Relaxed structures from a DFT study of an adlayer of CO on Al/Ir-terminated IrAl(110)

They can include metastable forms and reference structures, such as a clean host or a free molecule. Learned potentials proposed many of the starting structures, and made any amorphous part.

A slab (Al32CIr32O), relaxed in rev-vdW-DF2 with the first 32 atoms held:
66
Lattice="10.4141 0 0 -3.4714 9.8185 0 0 0 22.5" pbc="T T F"
Ir 0.868 1.227 6
Al 3.471 1.227 6
Ir 6.075 1.227 6
Al 8.678 1.227 6
Al 0 3.682 6
Ir 2.603 3.682 6
Al 5.207 3.682 6
Ir 7.81 3.682 6
Ir -0.868 6.136 6
Al 1.736 6.136 6
Ir 4.339 6.136 6
Al 6.943 6.136 6
Al -1.736 8.591 6
Ir 0.868 8.591 6
Al 3.471 8.591 6
Ir 6.075 8.591 6
Al 0 0 8.126
Ir 2.603 0 8.126
Al 5.207 0 8.126
Ir 7.81 0 8.126
Ir -0.868 2.455 8.126
Al 1.736 2.455 8.126
Ir 4.339 2.455 8.126
Al 6.943 2.455 8.126
Al -1.736 4.909 8.126
Ir 0.868 4.909 8.126
Al 3.471 4.909 8.126
Ir 6.075 4.909 8.126
Ir -2.603 7.364 8.126
Al 0 7.364 8.126
Ir 2.603 7.364 8.126
Al 5.207 7.364 8.126
Ir 0.869 1.228 10.201
Ir 6.077 1.224 10.195
Ir 2.606 3.685 10.204
Ir 7.814 3.681 10.195
Ir -0.871 6.138 10.195
Ir 4.337 6.133 10.204
Ir 0.865 8.594 10.195
Ir 6.074 8.59 10.201
Al 3.469 1.227 10.271
Al 8.68 1.226 10.277
Al 0 3.68 10.271
Al 5.208 3.681 10.275
Al 1.734 6.138 10.275
Al 6.943 6.138 10.271
Al -1.737 8.592 10.277
Al 3.473 8.592 10.271
Ir 2.606 0.003 12.28
Ir 4.341 2.447 12.268
Ir -0.866 2.457 12.28
Ir 0.86 4.908 12.268
Ir 6.083 4.91 12.269
Ir 2.602 7.372 12.269
Ir 7.808 7.361 12.279
Ir 4.337 9.816 12.279
Al 0 0 12.52
Al 5.207 0 12.526
Al 1.738 2.458 12.521
Al 6.948 2.451 12.498
Al -1.736 4.909 12.526
Al -0.006 7.368 12.497
Al 5.205 7.361 12.521
Al 3.472 4.909 12.61
C 3.461 4.925 14.657
O 3.453 4.938 15.801

A slab (Al32C4Ir32O4), relaxed in rev-vdW-DF2 with the first 32 atoms held:
72
Lattice="10.4141 0 0 -3.4714 9.8185 0 0 0 22.5" pbc="T T F"
Ir 0.868 1.227 6
Al 3.471 1.227 6
Ir 6.075 1.227 6
Al 8.678 1.227 6
Al 0 3.682 6
Ir 2.603 3.682 6
Al 5.207 3.682 6
Ir 7.81 3.682 6
Ir -0.868 6.136 6
Al 1.736 6.136 6
Ir 4.339 6.136 6
Al 6.943 6.136 6
Al -1.736 8.591 6
Ir 0.868 8.591 6
Al 3.471 8.591 6
Ir 6.075 8.591 6
Al 0 0 8.126
Ir 2.603 0 8.126
Al 5.207 0 8.126
Ir 7.81 0 8.126
Ir -0.868 2.455 8.126
Al 1.736 2.455 8.126
Ir 4.339 2.455 8.126
Al 6.943 2.455 8.126
Al -1.736 4.909 8.126
Ir 0.868 4.909 8.126
Al 3.471 4.909 8.126
Ir 6.075 4.909 8.126
Ir -2.603 7.364 8.126
Al 0 7.364 8.126
Ir 2.603 7.364 8.126
Al 5.207 7.364 8.126
Ir 6.074 1.227 10.196
Ir 2.603 3.682 10.196
Ir -0.868 6.136 10.196
Ir 6.074 8.591 10.196
Ir 0.867 1.227 10.27
Al 3.476 1.234 10.26
Al 8.673 1.22 10.261
Al 0.005 3.689 10.26
Al 5.201 3.674 10.261
Ir 7.81 3.682 10.27
Al 1.73 6.129 10.261
Ir 4.339 6.136 10.27
Al 6.948 6.144 10.26
Al -1.741 8.584 10.261
Ir 0.867 8.591 10.27
Al 3.476 8.598 10.26
Ir 7.809 -0.001 12.274
Ir 4.338 2.454 12.274
Ir 0.867 4.908 12.274
Ir 7.809 7.363 12.274
Al 5.239 0.046 12.441
Al 6.909 2.408 12.44
Al 1.767 2.5 12.441
Al 3.437 4.862 12.44
Al -1.704 4.955 12.441
Al -0.034 7.317 12.44
Al 5.239 7.41 12.441
Al 6.909 9.771 12.44
Ir 9.545 2.453 12.493
Ir 6.074 4.908 12.492
Ir 2.603 7.363 12.492
Ir -0.869 9.817 12.492
C 9.535 2.455 14.358
C 6.064 4.909 14.357
C 2.592 7.362 14.357
C -0.878 9.817 14.357
O 9.526 2.454 15.515
O 6.056 4.909 15.515
O 2.584 7.363 15.515
O -0.886 9.817 15.515

A slab (Al32C4Ir32O4), relaxed in rev-vdW-DF2 with the first 32 atoms held:
72
Lattice="10.4141 0 0 -3.4714 9.8185 0 0 0 22.5" pbc="T T F"
Ir 0.868 1.227 6
Al 3.471 1.227 6
Ir 6.075 1.227 6
Al 8.678 1.227 6
Al 0 3.682 6
Ir 2.603 3.682 6
Al 5.207 3.682 6
Ir 7.81 3.682 6
Ir -0.868 6.136 6
Al 1.736 6.136 6
Ir 4.339 6.136 6
Al 6.943 6.136 6
Al -1.736 8.591 6
Ir 0.868 8.591 6
Al 3.471 8.591 6
Ir 6.075 8.591 6
Al 0 0 8.126
Ir 2.603 0 8.126
Al 5.207 0 8.126
Ir 7.81 0 8.126
Ir -0.868 2.455 8.126
Al 1.736 2.455 8.126
Ir 4.339 2.455 8.126
Al 6.943 2.455 8.126
Al -1.736 4.909 8.126
Ir 0.868 4.909 8.126
Al 3.471 4.909 8.126
Ir 6.075 4.909 8.126
Ir -2.603 7.364 8.126
Al 0 7.364 8.126
Ir 2.603 7.364 8.126
Al 5.207 7.364 8.126
Ir 0.862 1.22 10.19
Al 8.666 1.236 10.247
Ir 6.015 1.269 10.239
Ir 7.751 3.725 10.239
Ir -0.81 6.094 10.239
Al -1.724 8.583 10.247
Ir 0.927 8.55 10.239
Ir 6.08 8.599 10.19
Al 3.447 1.196 10.272
Al -0.023 3.649 10.271
Ir 2.596 3.673 10.253
Al 5.192 3.692 10.273
Al 1.75 6.127 10.273
Ir 4.345 6.146 10.253
Al 6.965 6.17 10.271
Al 3.495 8.623 10.272
Ir 7.833 0.053 12.272
Ir 9.504 2.416 12.272
Ir -2.562 7.403 12.272
Ir -0.891 9.767 12.272
Al 5.207 0.001 12.421
Al 1.662 2.352 12.41
Al -1.736 4.909 12.421
Al 3.471 4.91 12.368
Al 5.28 7.468 12.409
Ir 4.304 2.444 12.489
Al 6.963 2.44 12.504
Ir 0.869 4.873 12.488
Ir 6.073 4.946 12.488
Al -0.022 7.38 12.502
Ir 2.638 7.375 12.489
Al 0 0 12.652
C 4.176 2.381 14.354
C 0.834 4.75 14.355
C 6.094 5.081 14.354
C 2.755 7.449 14.355
O 4.098 2.353 15.508
O 0.819 4.682 15.509
O 6.098 5.158 15.508
O 2.824 7.487 15.509

A slab (Al32C4Ir32O4), relaxed in rev-vdW-DF2 with the first 32 atoms held:
72
Lattice="10.4141 0 0 -3.4714 9.8185 0 0 0 22.5" pbc="T T F"
Ir 0.868 1.227 6
Al 3.471 1.227 6
Ir 6.075 1.227 6
Al 8.678 1.227 6
Al 0 3.682 6
Ir 2.603 3.682 6
Al 5.207 3.682 6
Ir 7.81 3.682 6
Ir -0.868 6.136 6
Al 1.736 6.136 6
Ir 4.339 6.136 6
Al 6.943 6.136 6
Al -1.736 8.591 6
Ir 0.868 8.591 6
Al 3.471 8.591 6
Ir 6.075 8.591 6
Al 0 0 8.126
Ir 2.603 0 8.126
Al 5.207 0 8.126
Ir 7.81 0 8.126
Ir -0.868 2.455 8.126
Al 1.736 2.455 8.126
Ir 4.339 2.455 8.126
Al 6.943 2.455 8.126
Al -1.736 4.909 8.126
Ir 0.868 4.909 8.126
Al 3.471 4.909 8.126
Ir 6.075 4.909 8.126
Ir -2.603 7.364 8.126
Al 0 7.364 8.126
Ir 2.603 7.364 8.126
Al 5.207 7.364 8.126
Ir 0.923 1.184 10.238
Ir 6.078 1.234 10.196
Al 8.685 1.237 10.243
Ir 2.55 3.71 10.229
Ir 7.752 3.719 10.238
Ir -0.823 6.095 10.23
Ir 6.08 8.596 10.196
Al 3.487 1.24 10.264
Al -0.026 3.645 10.27
Al 5.183 3.675 10.266
Al 1.739 6.142 10.268
Ir 4.335 6.144 10.263
Al 6.95 6.155 10.264
Al -1.735 8.566 10.266
Ir 0.877 8.589 10.263
Al 3.488 8.614 10.266
Ir 7.84 0.041 12.273
Ir 9.518 2.415 12.268
Ir 4.33 2.463 12.275
Ir -2.592 7.358 12.275
Al 5.261 0.07 12.422
Al 1.721 2.428 12.431
Al 3.461 4.871 12.411
Al 8.658 4.886 12.432
Al -0.032 7.342 12.412
Al 5.255 7.438 12.422
Al 6.943 2.433 12.527
Ir 0.851 4.886 12.494
Ir 6.054 4.925 12.496
Ir 2.618 7.386 12.481
Ir -0.846 9.805 12.496
Al 6.922 9.812 12.528
C 2.696 7.487 14.347
C 0.783 4.779 14.361
C 6.038 4.953 14.361
C -0.804 9.798 14.361
O 0.744 4.715 15.515
O 6.027 4.971 15.518
O 2.742 7.543 15.502
O -0.774 9.792 15.518

A slab (Al32C4Ir32O4), relaxed in rev-vdW-DF2 with the first 32 atoms held:
72
Lattice="10.4141 0 0 -3.4714 9.8185 0 0 0 22.5" pbc="T T F"
Ir 0.868 1.227 6
Al 3.471 1.227 6
Ir 6.075 1.227 6
Al 8.678 1.227 6
Al 0 3.682 6
Ir 2.603 3.682 6
Al 5.207 3.682 6
Ir 7.81 3.682 6
Ir -0.868 6.136 6
Al 1.736 6.136 6
Ir 4.339 6.136 6
Al 6.943 6.136 6
Al -1.736 8.591 6
Ir 0.868 8.591 6
Al 3.471 8.591 6
Ir 6.075 8.591 6
Al 0 0 8.126
Ir 2.603 0 8.126
Al 5.207 0 8.126
Ir 7.81 0 8.126
Ir -0.868 2.455 8.126
Al 1.736 2.455 8.126
Ir 4.339 2.455 8.126
Al 6.943 2.455 8.126
Al -1.736 4.909 8.126
Ir 0.868 4.909 8.126
Al 3.471 4.909 8.126
Ir 6.075 4.909 8.126
Ir -2.603 7.364 8.126
Al 0 7.364 8.126
Ir 2.603 7.364 8.126
Al 5.207 7.364 8.126
Ir 0.82 1.26 10.232
Ir 6.027 1.26 10.232
Ir 2.651 3.648 10.232
Ir 7.858 3.648 10.232
Ir -0.915 6.169 10.232
Ir 4.292 6.17 10.232
Ir 0.915 8.557 10.232
Ir 6.123 8.557 10.232
Al 3.456 1.205 10.264
Al 8.663 1.205 10.264
Al 0.016 3.703 10.264
Al 5.223 3.703 10.264
Al 1.72 6.114 10.264
Al 6.927 6.114 10.264
Al -1.72 8.613 10.264
Al 3.487 8.612 10.264
Ir 0.868 4.908 12.272
Ir 6.075 4.908 12.272
Ir -0.868 9.817 12.272
Ir 4.339 9.817 12.272
Al 1.735 2.453 12.44
Al 6.942 2.453 12.439
Al -1.736 4.908 12.44
Al 3.472 4.908 12.44
Al 0 7.363 12.439
Al 5.207 7.363 12.439
Al -3.471 9.817 12.44
Al 1.736 9.817 12.44
Ir -0.868 2.453 12.502
Ir 4.339 2.453 12.502
Ir -2.604 7.362 12.502
Ir 2.603 7.362 12.502
C 4.336 2.454 14.368
C 9.543 2.454 14.368
C 2.601 7.363 14.368
C 7.808 7.363 14.368
O 4.334 2.454 15.525
O 9.54 2.456 15.525
O 2.598 7.364 15.525
O 7.806 7.364 15.525

A slab (Al32C6Ir32O6), relaxed in rev-vdW-DF2 with the first 32 atoms held:
76
Lattice="10.4141 0 0 -3.4714 9.8185 0 0 0 22.5" pbc="T T F"
Ir 0.868 1.227 6
Al 3.471 1.227 6
Ir 6.075 1.227 6
Al 8.678 1.227 6
Al 0 3.682 6
Ir 2.603 3.682 6
Al 5.207 3.682 6
Ir 7.81 3.682 6
Ir -0.868 6.136 6
Al 1.736 6.136 6
Ir 4.339 6.136 6
Al 6.943 6.136 6
Al -1.736 8.591 6
Ir 0.868 8.591 6
Al 3.471 8.591 6
Ir 6.075 8.591 6
Al 0 0 8.126
Ir 2.603 0 8.126
Al 5.207 0 8.126
Ir 7.81 0 8.126
Ir -0.868 2.455 8.126
Al 1.736 2.455 8.126
Ir 4.339 2.455 8.126
Al 6.943 2.455 8.126
Al -1.736 4.909 8.126
Ir 0.868 4.909 8.126
Al 3.471 4.909 8.126
Ir 6.075 4.909 8.126
Ir -2.603 7.364 8.126
Al 0 7.364 8.126
Ir 2.603 7.364 8.126
Al 5.207 7.364 8.126
Al 3.455 1.222 10.249
Al 8.655 1.214 10.246
Ir 6.013 1.271 10.233
Al 0.001 3.665 10.249
Al 5.206 3.699 10.249
Ir -0.806 6.093 10.234
Al 1.752 6.141 10.249
Al 6.966 6.15 10.246
Al -1.74 8.565 10.246
Al 3.476 8.617 10.246
Ir 6.075 8.591 10.193
Ir 0.859 1.214 10.271
Ir 2.604 3.682 10.257
Ir 7.81 3.682 10.281
Ir 4.349 6.149 10.271
Ir 0.868 8.591 10.281
Ir 7.793 0.012 12.261
Ir -2.586 7.351 12.261
Al 5.243 0.027 12.414
Al 1.717 2.427 12.367
Al 6.929 2.412 12.414
Al 3.491 4.936 12.367
Al -1.722 4.952 12.414
Al -0.035 7.337 12.414
Al 5.267 7.449 12.433
Al 6.883 9.733 12.433
Ir 9.533 2.435 12.492
Ir 4.313 2.473 12.485
Ir 0.895 4.89 12.485
Ir 6.089 4.928 12.492
Ir 2.617 7.383 12.492
Ir -0.881 9.799 12.492
C 9.44 2.279 14.353
C 4.276 2.499 14.357
C 0.932 4.864 14.357
C 6.176 5.089 14.353
C 2.738 7.52 14.353
C -1.004 9.662 14.353
O 9.386 2.184 15.505
O 4.246 2.52 15.514
O 0.963 4.842 15.513
O 6.226 5.187 15.505
O 2.812 7.601 15.505
O -1.079 9.583 15.505

A slab (Al32C6Ir32O6), relaxed in rev-vdW-DF2 with the first 32 atoms held:
76
Lattice="10.4141 0 0 -3.4714 9.8185 0 0 0 22.5" pbc="T T F"
Ir 0.868 1.227 6
Al 3.471 1.227 6
Ir 6.075 1.227 6
Al 8.678 1.227 6
Al 0 3.682 6
Ir 2.603 3.682 6
Al 5.207 3.682 6
Ir 7.81 3.682 6
Ir -0.868 6.136 6
Al 1.736 6.136 6
Ir 4.339 6.136 6
Al 6.943 6.136 6
Al -1.736 8.591 6
Ir 0.868 8.591 6
Al 3.471 8.591 6
Ir 6.075 8.591 6
Al 0 0 8.126
Ir 2.603 0 8.126
Al 5.207 0 8.126
Ir 7.81 0 8.126
Ir -0.868 2.455 8.126
Al 1.736 2.455 8.126
Ir 4.339 2.455 8.126
Al 6.943 2.455 8.126
Al -1.736 4.909 8.126
Ir 0.868 4.909 8.126
Al 3.471 4.909 8.126
Ir 6.075 4.909 8.126
Ir -2.603 7.364 8.126
Al 0 7.364 8.126
Ir 2.603 7.364 8.126
Al 5.207 7.364 8.126
Al 3.453 1.24 10.245
Ir 6.011 1.261 10.243
Al 0 3.682 10.249
Al 5.207 3.682 10.242
Ir 4.403 6.103 10.243
Al 6.961 6.124 10.245
Ir 6.128 8.543 10.242
Al -1.736 8.591 10.242
Ir 0.815 8.639 10.242
Al 3.471 8.591 10.24
Ir 0.853 1.227 10.264
Al 8.654 1.193 10.253
Ir 2.597 3.696 10.264
Ir 7.817 3.667 10.264
Ir -0.853 6.136 10.264
Al 1.76 6.171 10.253
Ir 2.621 7.393 12.262
Ir 4.322 9.789 12.262
Al 6.931 2.362 12.395
Al 1.708 2.47 12.361
Al -1.708 4.894 12.361
Al 3.483 5.002 12.395
Al 0.079 7.401 12.394
Al 6.864 9.781 12.394
Ir 2.578 0.018 12.477
Ir 9.531 2.44 12.49
Ir 4.314 2.473 12.476
Ir 0.883 4.924 12.49
Ir 6.1 4.891 12.476
Ir -2.578 7.346 12.477
Al 5.149 7.401 12.508
Al 1.794 9.781 12.508
C 4.222 2.545 14.347
C 6.191 4.819 14.347
C 2.568 0.026 14.351
C 9.46 2.329 14.357
C 0.953 5.035 14.357
C -2.568 7.337 14.351
O 2.564 0.032 15.508
O 9.423 2.268 15.512
O 4.152 2.6 15.5
O 6.261 4.763 15.5
O 0.99 5.096 15.512
O -2.564 7.331 15.508

A slab (Al32C6Ir32O6), relaxed in rev-vdW-DF2 with the first 32 atoms held:
76
Lattice="10.4141 0 0 -3.4714 9.8185 0 0 0 22.5" pbc="T T F"
Ir 0.868 1.227 6
Al 3.471 1.227 6
Ir 6.075 1.227 6
Al 8.678 1.227 6
Al 0 3.682 6
Ir 2.603 3.682 6
Al 5.207 3.682 6
Ir 7.81 3.682 6
Ir -0.868 6.136 6
Al 1.736 6.136 6
Ir 4.339 6.136 6
Al 6.943 6.136 6
Al -1.736 8.591 6
Ir 0.868 8.591 6
Al 3.471 8.591 6
Ir 6.075 8.591 6
Al 0 0 8.126
Ir 2.603 0 8.126
Al 5.207 0 8.126
Ir 7.81 0 8.126
Ir -0.868 2.455 8.126
Al 1.736 2.455 8.126
Ir 4.339 2.455 8.126
Al 6.943 2.455 8.126
Al -1.736 4.909 8.126
Ir 0.868 4.909 8.126
Al 3.471 4.909 8.126
Ir 6.075 4.909 8.126
Ir -2.603 7.364 8.126
Al 0 7.364 8.126
Ir 2.603 7.364 8.126
Al 5.207 7.364 8.126
Ir 0.92 1.179 10.239
Al 3.479 1.216 10.249
Al 8.686 1.26 10.247
Al -0.008 3.649 10.247
Al 5.199 3.693 10.249
Ir 7.758 3.731 10.239
Ir -0.816 6.088 10.239
Al 1.743 6.126 10.249
Al 6.951 6.17 10.247
Al -1.744 8.558 10.247
Al 3.464 8.602 10.249
Ir 6.022 8.64 10.239
Ir 6.073 1.239 10.267
Ir 2.605 3.67 10.267
Ir 4.337 6.149 10.267
Ir 0.869 8.579 10.267
Ir -0.868 2.455 12.261
Ir -2.604 7.364 12.261
Al 0 0 12.438
Al 5.207 0 12.372
Al 1.683 2.398 12.406
Al 6.994 2.511 12.406
Al -1.736 4.909 12.438
Al 3.471 4.909 12.373
Al -0.052 7.308 12.406
Al 5.259 7.42 12.406
Ir 7.795 0.04 12.494
Ir 4.339 2.455 12.481
Ir 0.883 4.869 12.494
Ir 6.059 4.949 12.494
Ir 2.603 7.364 12.481
Ir -0.853 9.778 12.494
C 7.891 0.19 14.355
C 4.338 2.455 14.354
C 0.787 4.719 14.355
C 6.155 5.1 14.355
C 2.604 7.365 14.354
C -0.947 9.628 14.356
O 7.943 0.282 15.507
O 4.337 2.455 15.511
O 0.734 4.626 15.507
O 6.208 5.193 15.507
O 2.604 7.366 15.511
O -0.998 9.535 15.508

A slab (Al32C6Ir32O6), relaxed in rev-vdW-DF2 with the first 32 atoms held:
76
Lattice="10.4141 0 0 -3.4714 9.8185 0 0 0 22.5" pbc="T T F"
Ir 0.868 1.227 6
Al 3.471 1.227 6
Ir 6.075 1.227 6
Al 8.678 1.227 6
Al 0 3.682 6
Ir 2.603 3.682 6
Al 5.207 3.682 6
Ir 7.81 3.682 6
Ir -0.868 6.136 6
Al 1.736 6.136 6
Ir 4.339 6.136 6
Al 6.943 6.136 6
Al -1.736 8.591 6
Ir 0.868 8.591 6
Al 3.471 8.591 6
Ir 6.075 8.591 6
Al 0 0 8.126
Ir 2.603 0 8.126
Al 5.207 0 8.126
Ir 7.81 0 8.126
Ir -0.868 2.455 8.126
Al 1.736 2.455 8.126
Ir 4.339 2.455 8.126
Al 6.943 2.455 8.126
Al -1.736 4.909 8.126
Ir 0.868 4.909 8.126
Al 3.471 4.909 8.126
Ir 6.075 4.909 8.126
Ir -2.603 7.364 8.126
Al 0 7.364 8.126
Ir 2.603 7.364 8.126
Al 5.207 7.364 8.126
Ir 0.916 1.193 10.228
Al 3.477 1.235 10.243
Al 5.202 3.674 10.243
Ir 7.762 3.716 10.228
Ir 4.388 6.102 10.228
Al 6.948 6.144 10.243
Al -1.741 8.584 10.243
Ir 0.819 8.626 10.228
Ir 6.077 1.226 10.278
Al 8.69 1.243 10.253
Al -0.011 3.666 10.253
Ir 2.602 3.683 10.278
Ir -0.866 6.135 10.278
Al 1.747 6.152 10.253
Al 3.46 8.575 10.253
Ir 6.073 8.592 10.278
Ir -0.867 2.454 12.26
Ir 2.604 7.363 12.26
Al -0.016 0.064 12.412
Al 1.67 2.449 12.412
Al 7.009 2.464 12.411
Al 8.692 4.843 12.411
Al 3.455 4.973 12.412
Al 0.067 7.373 12.411
Al 5.142 7.358 12.412
Al 1.749 9.753 12.411
Ir 2.603 0 12.474
Ir 7.808 0.002 12.508
Ir 4.338 2.456 12.472
Ir 0.866 4.911 12.509
Ir 6.075 4.91 12.474
Ir -2.605 7.365 12.472
C 2.586 0.013 14.348
C 4.363 2.438 14.347
C 6.057 4.922 14.348
C -2.579 7.348 14.347
C 7.811 0 14.373
C 0.868 4.909 14.373
O 2.572 0.024 15.504
O 7.811 -0.001 15.53
O 4.384 2.425 15.503
O 0.869 4.909 15.53
O 6.043 4.933 15.504
O -2.559 7.334 15.503

A slab (Al32C8Ir32O8), relaxed in rev-vdW-DF2 with the first 32 atoms held:
80
Lattice="10.4141 0 0 -3.4714 9.8185 0 0 0 22.5" pbc="T T F"
Ir 0.868 1.227 6
Al 3.471 1.227 6
Ir 6.075 1.227 6
Al 8.678 1.227 6
Al 0 3.682 6
Ir 2.603 3.682 6
Al 5.207 3.682 6
Ir 7.81 3.682 6
Ir -0.868 6.136 6
Al 1.736 6.136 6
Ir 4.339 6.136 6
Al 6.943 6.136 6
Al -1.736 8.591 6
Ir 0.868 8.591 6
Al 3.471 8.591 6
Ir 6.075 8.591 6
Al 0 0 8.126
Ir 2.603 0 8.126
Al 5.207 0 8.126
Ir 7.81 0 8.126
Ir -0.868 2.455 8.126
Al 1.736 2.455 8.126
Ir 4.339 2.455 8.126
Al 6.943 2.455 8.126
Al -1.736 4.909 8.126
Ir 0.868 4.909 8.126
Al 3.471 4.909 8.126
Ir 6.075 4.909 8.126
Ir -2.603 7.364 8.126
Al 0 7.364 8.126
Ir 2.603 7.364 8.126
Al 5.207 7.364 8.126
Al 3.471 1.228 10.228
Al 8.678 1.228 10.228
Al 0 3.682 10.228
Al 5.206 3.683 10.228
Al 1.736 6.137 10.228
Al 6.942 6.137 10.228
Al -1.736 8.592 10.228
Al 3.471 8.591 10.228
Ir 0.868 1.228 10.275
Ir 6.074 1.228 10.274
Ir 2.603 3.683 10.275
Ir 7.811 3.682 10.274
Ir -0.868 6.137 10.274
Ir 4.339 6.137 10.275
Ir 0.868 8.592 10.274
Ir 6.074 8.592 10.275
Al 0 0.001 12.361
Al 5.207 0.001 12.358
Al 1.735 2.456 12.361
Al 6.942 2.456 12.358
Al -1.736 4.91 12.358
Al 3.471 4.91 12.361
Al 0 7.365 12.358
Al 5.207 7.365 12.361
Ir 2.603 0.002 12.484
Ir 7.812 0 12.484
Ir -0.869 2.456 12.484
Ir 4.341 2.454 12.484
Ir 0.869 4.909 12.484
Ir 6.074 4.911 12.484
Ir -2.602 7.364 12.484
Ir 2.602 7.366 12.484
C 7.789 0.018 14.364
C -0.863 2.454 14.364
C 4.329 2.465 14.364
C 0.847 4.927 14.364
C 6.089 4.902 14.364
C 2.607 7.364 14.364
C 7.801 7.374 14.364
C -0.854 9.812 14.364
O 7.77 0.034 15.52
O -0.859 2.453 15.521
O 4.32 2.474 15.521
O 0.828 4.942 15.52
O 6.101 4.896 15.52
O 2.611 7.363 15.521
O 7.791 7.383 15.52
O -0.842 9.805 15.521

A slab (Al32C10Ir32O10), relaxed in rev-vdW-DF2 with the first 32 atoms held:
84
Lattice="10.4141 0 0 -3.4714 9.8185 0 0 0 22.5" pbc="T T F"
Ir 0.868 1.227 6
Al 3.471 1.227 6
Ir 6.075 1.227 6
Al 8.678 1.227 6
Al 0 3.682 6
Ir 2.603 3.682 6
Al 5.207 3.682 6
Ir 7.81 3.682 6
Ir -0.868 6.136 6
Al 1.736 6.136 6
Ir 4.339 6.136 6
Al 6.943 6.136 6
Al -1.736 8.591 6
Ir 0.868 8.591 6
Al 3.471 8.591 6
Ir 6.075 8.591 6
Al 0 0 8.126
Ir 2.603 0 8.126
Al 5.207 0 8.126
Ir 7.81 0 8.126
Ir -0.868 2.455 8.126
Al 1.736 2.455 8.126
Ir 4.339 2.455 8.126
Al 6.943 2.455 8.126
Al -1.736 4.909 8.126
Ir 0.868 4.909 8.126
Al 3.471 4.909 8.126
Ir 6.075 4.909 8.126
Ir -2.603 7.364 8.126
Al 0 7.364 8.126
Ir 2.603 7.364 8.126
Al 5.207 7.364 8.126
Ir 0.868 1.227 10.241
Al 3.478 1.215 10.22
Al 8.671 1.24 10.22
Al -0.004 3.693 10.229
Ir 2.616 3.673 10.241
Al 5.221 3.679 10.22
Al 1.724 6.136 10.229
Ir 4.339 6.136 10.241
Al 6.955 6.137 10.229
Al -1.732 8.58 10.229
Al 3.457 8.594 10.22
Ir 6.062 8.6 10.241
Ir 6.075 1.227 10.272
Ir 7.824 3.701 10.309
Ir 0.854 8.572 10.309
Ir -0.868 6.137 10.354
Al 10.39 0.004 12.299
Al 1.759 2.452 12.299
Al 3.483 4.888 12.3
Al 5.196 7.385 12.299
Al 6.959 2.477 12.366
Al 1.72 9.796 12.366
Ir 2.582 0.022 12.459
Ir 7.792 0.014 12.464
Ir -0.846 2.433 12.459
Ir 4.359 2.441 12.464
Ir 0.912 4.878 12.461
Ir 6.048 4.922 12.459
Ir 2.632 7.35 12.459
Ir 7.767 7.395 12.461
Al -1.731 4.916 12.583
Al -0.004 7.359 12.582
C 7.702 0.077 14.341
C 2.358 0.226 14.315
C -0.631 2.238 14.317
C 4.447 2.379 14.341
C 1.218 4.664 14.304
C 5.788 5.063 14.316
C 2.895 7.21 14.316
C 7.459 7.615 14.303
C 8.666 4.895 14.655
C 0.021 7.397 14.655
O 1.429 4.517 15.435
O 7.247 7.767 15.433
O 7.618 0.137 15.493
O 2.21 0.378 15.453
O -0.488 2.093 15.457
O 4.532 2.32 15.493
O 5.601 5.15 15.455
O 3.085 7.123 15.455
O 8.652 4.88 15.798
O 0.039 7.426 15.797

A slab (Al32C10Ir32O10), relaxed in rev-vdW-DF2 with the first 32 atoms held:
84
Lattice="10.4141 0 0 -3.4714 9.8185 0 0 0 22.5" pbc="T T F"
Ir 0.868 1.227 6
Al 3.471 1.227 6
Ir 6.075 1.227 6
Al 8.678 1.227 6
Al 0 3.682 6
Ir 2.603 3.682 6
Al 5.207 3.682 6
Ir 7.81 3.682 6
Ir -0.868 6.136 6
Al 1.736 6.136 6
Ir 4.339 6.136 6
Al 6.943 6.136 6
Al -1.736 8.591 6
Ir 0.868 8.591 6
Al 3.471 8.591 6
Ir 6.075 8.591 6
Al 0 0 8.126
Ir 2.603 0 8.126
Al 5.207 0 8.126
Ir 7.81 0 8.126
Ir -0.868 2.455 8.126
Al 1.736 2.455 8.126
Ir 4.339 2.455 8.126
Al 6.943 2.455 8.126
Al -1.736 4.909 8.126
Ir 0.868 4.909 8.126
Al 3.471 4.909 8.126
Ir 6.075 4.909 8.126
Ir -2.603 7.364 8.126
Al 0 7.364 8.126
Ir 2.603 7.364 8.126
Al 5.207 7.364 8.126
Ir 0.867 1.227 10.236
Al 3.483 1.219 10.221
Al 8.668 1.234 10.226
Al -0.012 3.69 10.221
Ir 2.603 3.682 10.236
Al 5.218 3.674 10.226
Al 1.725 6.144 10.226
Ir 4.34 6.135 10.236
Al 6.955 6.127 10.221
Al -1.725 8.583 10.226
Al 3.46 8.599 10.221
Ir 6.076 8.59 10.236
Ir 6.082 1.236 10.318
Ir 7.804 3.672 10.315
Ir -0.861 6.146 10.315
Ir 0.862 8.582 10.317
Al 0 -0.001 12.286
Al 1.733 2.455 12.282
Al 3.472 4.909 12.287
Al 5.21 7.361 12.282
Al 5.207 -0.001 12.401
Al -1.735 4.909 12.397
Ir 2.585 0.016 12.461
Ir -0.849 2.442 12.461
Ir 4.317 2.466 12.46
Ir 0.885 4.895 12.461
Ir 6.058 4.922 12.462
Ir 2.625 7.351 12.46
Ir 7.792 7.375 12.461
Ir 4.358 9.801 12.46
Al 6.942 2.452 12.591
Al 0.001 7.364 12.591
C 2.346 0.201 14.316
C -0.622 2.298 14.322
C 4.061 2.629 14.316
C 1.097 4.725 14.321
C 5.85 5.086 14.322
C 2.882 7.185 14.315
C 7.564 7.517 14.322
C 4.601 9.611 14.315
C 6.918 2.415 14.673
C 0.024 7.394 14.674
O 2.181 0.325 15.456
O -0.469 2.2 15.465
O 3.887 2.742 15.455
O 1.24 4.612 15.465
O 5.709 5.196 15.467
O 3.057 7.071 15.455
O 7.411 7.613 15.466
O 4.767 9.483 15.454
O 6.899 2.384 15.813
O 0.042 7.417 15.814
